Relaxed point defects in Lu3TaO7 (C2221)

Each is one defect in a periodic cell, named by the atoms that it adds and removes. Nearby atoms may have rearranged, and its site needn't be the most stable one. Unless it was free, the lattice is the bulk crystal's, which may come from another functional.

Hf in place of one Lu atom (HfLu17O42Ta6, charge +1), loosely relaxed in r2SCAN:
66
Lattice="3.7185 -5.1629 -7.3055 3.7185 5.1629 -7.3055 7.437 0 7.3055" pbc="T T T"
Lu 7.194 -0.007 -10.97
O 7.414 -1.352 -9.155
O 7.452 1.423 -9.187
Lu 5.733 2.732 -9.226
Lu 5.447 -2.406 -9.073
O 11.126 -0.747 -9.147
O 5.107 1.327 -7.648
O 5.898 -3.922 -7.483
O 9.529 1.27 -7.45
Ta 3.757 -0.006 -7.308
Lu 7.64 -0.007 -7.292
Ta 11.098 0 -7.309
O 9.531 -1.274 -7.157
O 5.891 3.92 -7.135
O 5.119 -1.324 -6.965
O 3.694 3.771 -5.723
O 3.756 -3.902 -5.645
Lu 5.434 2.403 -5.555
Lu 9.182 -2.746 -5.541
O 11.134 0.742 -5.474
O 3.713 0.77 -5.479
Lu 5.735 -2.743 -5.399
O 7.446 -1.435 -5.433
O 7.407 1.355 -5.448
Lu 9.436 2.372 -5.381
O 2.412 -1.398 -4.025
O 9.863 -1.354 -3.996
O 6.029 3.887 -4.024
O 5.238 -1.269 -3.836
O 12.76 -1.291 -3.838
O 8.99 3.877 -3.812
Ta 3.665 -0.005 -3.654
Lu 7.105 0.012 -3.635
Ta 11.174 -0.008 -3.648
O 9.029 -3.902 -3.461
O 5.195 1.307 -3.465
O 12.757 1.26 -3.522
O 6.14 -3.789 -3.316
O 2.223 1.245 -3.321
O 9.921 1.371 -3.244
Lu 9.421 -2.404 -1.876
O 7.446 1.46 -1.852
Lu 5.709 2.792 -1.906
Lu 5.457 -2.412 -1.754
O 7.439 -1.33 -1.824
O 3.717 -0.765 -1.822
O 11.194 -0.789 -1.823
Lu 9.157 2.787 -1.73
O 11.199 3.901 -1.684
O 11.133 -3.774 -1.576
O 8.64 -3.781 -0.373
O 5.086 1.336 -0.373
O 9.635 1.272 -0.197
Hf 0.482 0.003 -0.007
Ta 3.814 -0.004 0
Lu 7.737 -0.003 -0.012
O 9.638 -1.279 0.184
O 5.08 -1.352 0.371
O 8.637 3.772 0.358
Lu 9.156 -2.799 1.714
O 3.751 0.773 1.818
O 7.439 1.318 1.821
O 7.451 -1.454 1.851
Lu 9.41 2.402 1.859
Ta 3.722 0.004 3.646
Lu 7.195 -0.01 3.637

Hf in place of one Lu atom (HfLu17O42Ta6, charge -1), loosely relaxed in r2SCAN:
66
Lattice="3.7185 -5.1629 -7.3055 3.7185 5.1629 -7.3055 7.437 0 7.3055" pbc="T T T"
Lu 7.146 -0.078 -10.99
O 11.153 -0.753 -9.15
O 7.552 1.428 -9.194
Lu 5.7 2.701 -9.175
Lu 5.452 -2.467 -9.067
O 7.407 -1.347 -9.108
O 5.142 1.271 -7.58
O 9.621 1.327 -7.581
O 5.873 -3.84 -7.401
Lu 7.71 0.022 -7.314
Ta 11.187 0.003 -7.327
Ta 3.691 0.003 -7.2
O 9.583 -1.227 -7.106
O 5.947 3.924 -7.147
O 4.95 -1.401 -6.902
Lu 5.461 2.427 -5.555
Lu 9.147 -2.755 -5.499
O 7.394 -1.41 -5.507
O 11.109 0.755 -5.484
O 7.473 1.376 -5.491
Lu 9.448 2.462 -5.483
O 3.703 3.705 -5.508
O 3.716 -3.838 -5.427
Lu 5.689 -2.744 -5.357
O 3.688 0.758 -5.397
O 5.993 3.919 -3.964
O 2.333 -1.32 -3.858
O 9.705 -1.274 -3.928
O 12.672 -1.295 -3.862
O 8.941 3.885 -3.879
O 5.27 -1.288 -3.707
Lu 7.146 -0.023 -3.681
Ta 11.124 0.002 -3.625
O 9.033 -3.885 -3.454
O 12.724 1.237 -3.46
O 2.036 1.256 -3.453
O 5.268 1.305 -3.521
Ta 3.652 0.108 -3.377
O 9.9 1.421 -3.302
O 6.232 -3.719 -3.225
O 7.446 1.419 -1.907
Lu 5.692 2.733 -1.874
Hf 5.455 -2.429 -1.778
Lu 9.418 -2.371 -1.844
O 7.339 -1.415 -1.834
O 3.795 -1.116 -1.808
O 11.164 -0.728 -1.796
Lu 9.157 2.781 -1.777
O 11.167 3.824 -1.795
O 11.12 -3.711 -1.716
O 8.751 -3.784 -0.307
Ta 3.747 0.126 -0.267
O 5.316 1.301 -0.199
O 9.609 1.3 -0.196
Lu 0.304 -0.01 0.037
Lu 7.465 0 0.014
O 5.279 -1.305 0.115
O 9.552 -1.246 0.196
O 8.774 3.833 0.327
Lu 9.185 -2.702 1.836
O 3.727 0.76 1.777
O 7.401 1.373 1.811
O 7.448 -1.403 1.88
Lu 9.404 2.35 1.851
Ta 3.739 0.014 3.573
Lu 7.325 0.067 3.689

Hf in place of one Lu atom (HfLu17O42Ta6, atomic moments summing to 0.7 μB), loosely relaxed in r2SCAN:
66
Lattice="3.7185 -5.1629 -7.3055 3.7185 5.1629 -7.3055 7.437 0 7.3055" pbc="T T T"
Lu 7.329 -0.012 -10.923
O 11.109 -0.754 -9.191
Lu 5.737 2.722 -9.215
O 7.396 -1.362 -9.093
O 7.446 1.418 -9.136
Lu 5.444 -2.417 -9.048
O 5.053 1.336 -7.64
O 5.917 -3.961 -7.493
O 9.54 1.265 -7.456
Ta 11.104 -0.008 -7.371
Ta 3.71 -0.007 -7.283
Lu 7.647 0.007 -7.272
O 9.522 -1.264 -7.152
O 5.913 3.885 -7.113
O 5.081 -1.332 -6.965
O 3.672 3.746 -5.797
O 3.77 -3.92 -5.656
O 7.445 -4.164 -5.48
Lu 9.181 -2.717 -5.534
O 11.147 0.721 -5.488
Lu 5.402 2.405 -5.527
Lu 5.722 -2.709 -5.393
O 7.444 -1.36 -5.426
O 3.703 0.755 -5.447
O 7.408 1.409 -5.447
Lu 9.461 2.385 -5.399
O 2.512 -1.457 -4.025
O 9.915 -1.38 -3.981
O 5.806 3.899 -3.925
O 5.267 -1.253 -3.805
O 12.808 -1.297 -3.821
O 8.976 3.843 -3.802
Ta 7.39 5.083 -3.806
Ta 11.219 -0.013 -3.654
Ta 3.661 -0.015 -3.574
Lu 7.114 0.032 -3.635
O 8.977 -3.931 -3.453
O 12.791 1.248 -3.514
O 6.012 -3.861 -3.389
O 5.186 1.298 -3.442
O 2.179 1.206 -3.315
O 9.946 1.361 -3.25
Lu 9.419 -2.41 -1.894
O 7.465 -1.344 -1.87
O 7.438 1.449 -1.855
Lu 5.482 -2.43 -1.8
O 3.715 -0.765 -1.759
O 11.193 -0.779 -1.814
Lu 5.68 2.76 -1.844
Lu 9.145 2.763 -1.728
O 11.206 3.897 -1.692
O 11.127 -3.78 -1.579
O 8.655 -3.788 -0.369
O 5.128 1.3 -0.283
O 9.592 1.253 -0.179
Hf 0.503 0.003 -0.016
Lu 7.628 -0.047 0.013
O 9.598 -1.29 0.183
Ta 3.85 -0.087 0.168
O 5.343 -1.306 0.258
O 8.599 3.742 0.347
Lu 9.18 -2.83 1.724
O 7.419 1.309 1.839
O 7.491 -1.468 1.946
Lu 9.393 2.385 1.864
Lu 7.16 0.018 3.677

Hf in place of one Lu atom (HfLu17O42Ta6, charge +1), loosely relaxed in HSE06:
66
Lattice="3.7185 -5.1629 -7.3055 3.7185 5.1629 -7.3055 7.437 0 7.3055" pbc="T T T"
Lu 7.146 -0.066 -11.013
Ta 11.132 0.008 -10.931
O 7.54 1.566 -9.181
Lu 5.698 2.754 -9.207
Lu 5.433 -2.388 -9.065
O 7.42 -1.294 -9.123
O 11.153 -0.783 -9.129
O 5.134 1.273 -7.646
O 9.661 1.347 -7.604
O 5.918 -3.903 -7.518
Ta 3.732 -0.007 -7.314
Lu 7.714 0.025 -7.31
Ta 11.187 -0.003 -7.314
O 9.597 -1.222 -7.11
O 5.91 3.879 -7.131
O 4.975 -1.402 -6.94
O 3.735 -3.845 -5.468
Lu 9.152 -2.733 -5.533
O 7.399 -1.425 -5.514
O 3.735 0.726 -5.478
O 11.116 0.749 -5.498
O 7.46 1.354 -5.482
Lu 5.456 2.407 -5.538
O 3.701 3.704 -5.502
Lu 5.696 -2.76 -5.397
Lu 9.435 2.421 -5.435
O 2.412 -1.343 -3.996
O 9.727 -1.29 -3.953
O 6.008 3.903 -3.967
O 12.658 -1.297 -3.86
O 8.937 3.893 -3.856
O 5.285 -1.34 -3.721
Lu 7.19 -0.013 -3.654
Ta 11.123 0.006 -3.661
Ta 3.712 0.004 -3.648
O 8.972 -3.885 -3.485
O 5.287 1.258 -3.492
O 12.7 1.253 -3.476
O 2.427 1.335 -3.28
O 9.84 1.369 -3.318
O 6.207 -3.732 -3.169
Lu 9.414 -2.414 -1.881
Lu 5.699 2.757 -1.887
O 11.152 -3.711 -1.846
Hf 5.434 -2.385 -1.76
O 7.317 -1.41 -1.788
O 3.77 -0.779 -1.824
O 11.157 -0.736 -1.836
O 7.433 1.411 -1.826
Lu 9.159 2.748 -1.762
O 11.153 3.824 -1.829
O 8.829 -3.86 -0.319
O 5.046 1.349 -0.313
O 9.632 1.276 -0.176
Lu 0.265 0.009 -0.018
Ta 3.723 0.008 -0.001
Lu 7.684 -0.011 0.015
O 5.107 -1.373 0.211
O 9.586 -1.268 0.155
O 8.75 3.807 0.341
Lu 9.179 -2.757 1.757
O 7.441 -1.436 1.843
O 3.684 0.715 1.836
O 7.418 1.34 1.824
Lu 9.417 2.378 1.878
Lu 7.134 0.001 3.651

Hf in place of one Lu atom (HfLu17O42Ta6, atomic moments summing to 0.7 μB), loosely relaxed in HSE06:
66
Lattice="3.7185 -5.1629 -7.3055 3.7185 5.1629 -7.3055 7.437 0 7.3055" pbc="T T T"
Lu 7.153 -0.079 -10.998
O 7.551 1.462 -9.193
Lu 5.703 2.7 -9.185
Lu 5.402 -2.395 -9.061
O 7.408 -1.351 -9.109
O 11.158 -0.744 -9.139
O 5.137 1.264 -7.585
O 9.621 1.338 -7.583
O 5.924 -3.862 -7.487
Lu 7.702 0.023 -7.307
Ta 11.182 0.009 -7.319
Ta 3.689 0.001 -7.242
O 9.589 -1.217 -7.111
O 5.96 3.903 -7.113
O 4.933 -1.412 -6.928
O 3.73 -3.855 -5.453
Lu 9.153 -2.739 -5.51
O 7.393 -1.417 -5.515
O 11.109 0.75 -5.486
O 7.463 1.366 -5.471
Lu 5.46 2.421 -5.534
Lu 9.443 2.457 -5.457
O 3.703 3.695 -5.499
Lu 5.686 -2.744 -5.379
O 3.704 0.712 -5.41
O 2.391 -1.352 -3.921
O 9.709 -1.261 -3.932
O 6.003 3.92 -3.949
O 8.941 3.9 -3.86
O 12.659 -1.298 -3.849
O 5.268 -1.303 -3.73
Lu 7.152 -0.02 -3.665
Ta 11.123 0.015 -3.64
O 9.009 -3.877 -3.471
Ta 3.661 0.054 -3.489
O 12.722 1.235 -3.471
O 5.237 1.294 -3.469
O 2.13 1.248 -3.375
O 9.911 1.423 -3.298
O 6.232 -3.714 -3.212
Lu 9.395 -2.376 -1.856
O 7.456 1.427 -1.888
Lu 5.721 2.771 -1.867
Hf 5.444 -2.424 -1.775
O 7.309 -1.409 -1.822
O 3.787 -1.027 -1.811
O 11.156 -0.712 -1.808
Lu 9.17 2.777 -1.765
O 11.185 3.832 -1.804
O 11.11 -3.699 -1.736
O 8.739 -3.786 -0.312
Ta 3.76 0.074 -0.153
O 5.256 1.312 -0.234
O 9.632 1.31 -0.173
Lu 0.316 -0.011 0.02
Lu 7.501 -0.006 0.02
O 5.24 -1.318 0.152
O 9.546 -1.235 0.174
O 8.765 3.843 0.338
Lu 9.182 -2.722 1.796
O 3.711 0.723 1.792
O 7.407 1.367 1.821
O 7.45 -1.412 1.882
Lu 9.403 2.363 1.868
Ta 3.733 0.017 3.616
Lu 7.271 0.062 3.689

Hf in place of one Lu atom (HfLu17O42Ta6, charge -1), loosely relaxed in HSE06:
66
Lattice="3.7185 -5.1629 -7.3055 3.7185 5.1629 -7.3055 7.437 0 7.3055" pbc="T T T"
Lu 7.146 -0.073 -10.996
O 11.154 -0.738 -9.15
O 7.555 1.434 -9.194
Lu 5.697 2.7 -9.174
Lu 5.458 -2.47 -9.066
O 7.406 -1.337 -9.111
O 5.139 1.267 -7.575
O 9.625 1.329 -7.585
O 5.885 -3.844 -7.401
Lu 7.707 0.02 -7.311
Ta 11.185 0.004 -7.327
Ta 3.689 0.004 -7.196
O 5.95 3.921 -7.151
O 9.586 -1.224 -7.109
O 4.942 -1.399 -6.909
Lu 5.458 2.43 -5.552
Lu 9.149 -2.756 -5.501
O 7.396 -1.413 -5.505
O 11.108 0.738 -5.484
O 7.469 1.372 -5.491
Lu 9.441 2.466 -5.486
O 3.703 3.705 -5.508
O 3.713 -3.839 -5.43
Lu 5.683 -2.74 -5.359
O 3.685 0.742 -5.397
O 6.001 3.924 -3.957
O 2.336 -1.317 -3.852
O 9.715 -1.275 -3.923
O 12.667 -1.292 -3.859
O 8.93 3.886 -3.879
O 5.27 -1.287 -3.701
Lu 7.144 -0.022 -3.678
Ta 11.124 0.004 -3.624
O 9.03 -3.889 -3.456
O 12.718 1.236 -3.461
O 2.053 1.255 -3.454
O 5.257 1.302 -3.52
Ta 3.656 0.099 -3.38
O 9.905 1.417 -3.311
O 6.239 -3.715 -3.226
O 7.442 1.423 -1.902
Lu 5.684 2.731 -1.872
Hf 5.458 -2.429 -1.78
Lu 9.416 -2.378 -1.841
O 7.338 -1.415 -1.834
O 3.798 -1.11 -1.809
O 11.165 -0.712 -1.795
Lu 9.161 2.776 -1.782
O 11.164 3.829 -1.793
O 11.124 -3.708 -1.719
O 8.747 -3.787 -0.298
Ta 3.746 0.115 -0.262
O 5.303 1.296 -0.198
O 9.621 1.304 -0.195
Lu 0.311 -0.008 0.038
Lu 7.458 -0.005 0.012
O 5.272 -1.308 0.107
O 9.555 -1.242 0.194
O 8.768 3.838 0.321
Lu 9.189 -2.695 1.839
O 3.725 0.749 1.78
O 7.405 1.367 1.811
Lu 9.406 2.353 1.849
O 7.445 -1.405 1.879
Ta 3.741 0.018 3.572
Lu 7.331 0.064 3.69
